Relaxed surfaces of GeZn2Sc3Al6 (Pmmm)

Miller indices refer to the conventional cell with roughly a = 4.0 Å, b = 4.1 Å, c = 12.1 Å. A slab's termination, or an adsorbate's site, needn't be the most stable one. Unless it was free, the lattice is the bulk crystal's, which may come from another functional.

A (113) slab (30 Al, 5 Ge, 15 Sc and 10 Zn atoms), relaxed in PBEsol:
60
Lattice="5.7432 0 0 2.7442 14.8024 0 0 0 24.3031" pbc="T T F"
Al 1.379 0.74 7.343
Al 7.161 10.713 7.314
Al 2.814 3.184 7.363
Al 5.755 3.203 7.353
Al 2.88 8.212 7.378
Al 5.715 8.253 7.354
Zn 2.708 13.111 7.386
Ge 5.673 13.125 7.375
Sc 4.268 0.721 7.503
Sc 1.428 5.726 7.459
Zn 4.309 5.849 7.534
Sc 4.271 10.746 7.585
Al 2.855 1.604 9.785
Al 5.785 1.6 9.783
Zn 1.45 4.041 9.779
Sc 4.323 4.068 9.76
Al 2.87 6.555 9.784
Al 5.76 6.559 9.783
Al 4.308 8.973 9.773
Ge 2.803 11.469 9.801
Zn 5.74 11.5 9.783
Sc 4.19 13.882 9.819
Al 7.063 13.906 9.808
Sc 7.164 9.066 9.885
Al 2.926 4.853 12.125
Al 5.797 4.856 12.12
Sc 7.152 12.212 12.143
Al 4.275 12.251 12.146
Sc 1.5 2.389 12.152
Zn 4.371 2.389 12.152
Al 1.468 7.328 12.157
Sc 4.334 7.368 12.16
Zn 2.872 9.79 12.152
Ge 5.743 9.79 12.152
Al 2.817 14.727 12.179
Al 5.689 14.724 12.184
Sc 4.323 10.513 14.419
Zn 1.549 0.736 14.524
Sc 4.419 0.709 14.543
Al 2.958 3.177 14.52
Al 5.887 3.173 14.518
Sc 1.553 5.697 14.484
Al 4.424 5.673 14.495
Ge 2.941 8.11 14.502
Zn 5.747 8.079 14.52
Al 7.179 10.606 14.53
Al 2.873 13.024 14.519
Al 5.726 13.02 14.52
Sc 7.215 8.833 16.718
Sc 4.474 4.056 16.8
Zn 7.178 13.731 16.77
Sc 4.316 13.853 16.844
Al 5.929 1.593 16.94
Zn 3.035 6.468 16.917
Ge 5.813 6.454 16.929
Al 5.771 11.327 16.949
Al 2.864 11.368 16.925
Al 2.987 1.574 16.95
Al 1.62 4.037 16.96
Al 4.325 8.867 16.989

A (001) slab (6 Al, 1 Ge, 3 Sc and 2 Zn atoms), relaxed in PBEsol with the first 4 atoms held:
12
Lattice="4.0309 0 0 0 4.091 0 0 0 24.9856" pbc="T T F"
Al 0 0 11.474
Al 2.015 2.045 11.476
Sc 2.015 0 13.469
Zn 0 2.045 13.469
Ge 0 0 7.398
Zn 2.015 2.045 7.475
Sc 2.015 0 9.431
Al 0 2.045 9.388
Al 0 0 15.51
Al 2.015 2.045 15.503
Al 0 2.045 17.475
Sc 2.015 0 17.554

A (010) slab (18 Al, 3 Ge, 9 Sc and 6 Zn atoms), relaxed in PBEsol with the first 12 atoms held:
36
Lattice="4.0309 0 0 0 12.0379 0 0 0 25.1275" pbc="T T F"
Zn 2.015 0 11.541
Al 0 2.014 11.541
Al 2.015 4.026 11.541
Zn 0 6.019 11.541
Al 2.015 8.012 11.541
Al 0 10.024 11.541
Ge 0 0 13.586
Sc 2.015 1.952 13.586
Al 0 4.024 13.586
Sc 2.015 6.019 13.586
Al 0 8.014 13.586
Sc 2.015 10.086 13.586
Zn 2.015 0 7.279
Al 0 1.996 7.328
Al 0 10.042 7.328
Al 2.015 3.962 7.4
Al 2.015 8.076 7.4
Zn 0 6.019 7.501
Ge 0 0 9.432
Al 0 3.969 9.436
Al 0 8.068 9.436
Sc 2.015 1.922 9.502
Sc 2.015 6.019 9.469
Sc 2.015 10.116 9.502
Zn 2.015 0 15.657
Al 0 1.997 15.656
Al 2.015 4.026 15.667
Zn 0 6.019 15.697
Al 2.015 8.012 15.667
Al 0 10.04 15.656
Ge 0 0 17.63
Al 0 3.994 17.619
Al 0 8.044 17.619
Sc 2.015 1.921 17.711
Sc 2.015 10.117 17.711
Sc 2.015 6.019 17.756

A (112) slab (48 Al, 8 Ge, 24 Sc and 16 Zn atoms), relaxed in PBEsol:
96
Lattice="5.7432 0 0 -0.1699 26.6749 0 0 0 25.2661" pbc="T T F"
Ge -0.157 26.522 7.615
Zn 2.479 26.484 7.557
Al 1.26 24.141 7.684
Al 1.315 10.738 7.757
Sc 4.188 10.965 7.917
Sc 4.13 24.294 7.961
Al -0.135 21.806 8.204
Al 2.838 8.476 8.268
Al 5.627 8.473 8.259
Al 2.78 21.762 8.264
Sc 1.392 6.066 8.771
Zn 4.269 6.166 8.767
Sc 1.332 19.378 8.79
Zn 4.21 19.491 8.789
Al -0.018 3.603 9.105
Al 2.835 3.595 9.078
Al -0.073 16.891 9.072
Al 2.756 16.888 9.064
Al 1.391 1.264 9.379
Al 1.313 14.525 9.449
Sc 4.267 1.111 9.587
Sc 4.2 14.46 9.597
Zn 0.012 12.147 9.848
Ge 2.776 12.127 9.924
Zn -0.112 25.421 10.027
Ge 2.705 25.391 10.075
Al 4.279 9.681 10.449
Al 4.217 22.98 10.463
Sc 1.399 9.737 10.584
Sc 1.33 23.055 10.567
Al -0.018 7.278 10.902
Al 2.862 7.273 10.902
Al -0.082 20.603 10.915
Al 2.783 20.598 10.923
Sc 4.315 4.832 11.307
Zn 1.371 18.114 11.34
Sc 4.244 18.16 11.3
Zn 1.441 4.828 11.351
Al 0.063 2.405 11.723
Al 2.898 2.401 11.749
Al -0.029 15.727 11.725
Al 2.788 15.733 11.728
Sc 1.409 13.235 12.149
Al 4.272 13.275 12.138
Sc 1.337 26.583 12.162
Al 4.211 26.629 12.16
Ge -0.016 10.885 12.6
Zn 2.87 10.875 12.618
Zn 2.788 24.192 12.648
Ge -0.069 24.182 12.666
Al 1.447 8.439 13.106
Sc 4.321 8.485 13.104
Al 1.386 21.792 13.128
Sc 4.249 21.832 13.117
Al 0.022 5.987 13.543
Al 2.93 5.991 13.517
Al -0.056 19.341 13.541
Al 2.87 19.334 13.538
Zn 4.388 3.565 13.915
Zn 4.287 16.953 13.927
Sc 1.513 3.561 13.959
Sc 1.414 16.907 13.966
Al 2.875 14.469 14.343
Al 0.103 1.114 14.364
Al 2.966 1.12 14.364
Al -0.003 14.465 14.352
Sc 4.328 12.012 14.699
Sc 4.259 25.331 14.682
Al 1.441 12.087 14.804
Al 1.38 25.387 14.817
Zn 0.027 9.646 15.239
Ge 2.953 9.677 15.191
Ge 2.882 22.941 15.342
Zn -0.097 22.921 15.418
Sc 1.561 7.282 15.679
Sc 1.458 20.607 15.669
Al 4.345 20.543 15.818
Al 4.437 7.129 15.887
Al 0.103 4.789 16.161
Al 2.993 4.797 16.188
Al -0.012 18.176 16.194
Al 2.902 18.18 16.202
Zn 1.559 2.226 16.499
Sc 4.436 2.326 16.495
Zn 1.448 15.576 16.477
Sc 4.326 15.69 16.476
Al 2.878 13.305 17.002
Al 0.031 26.594 17.007
Al 2.82 26.592 16.998
Al 0.05 13.261 17.062
Sc 1.528 10.773 17.305
Sc 1.47 24.102 17.349
Al 4.343 24.33 17.509
Al 4.398 10.926 17.583
Ge 0.072 8.545 17.651
Zn 3.179 8.583 17.709
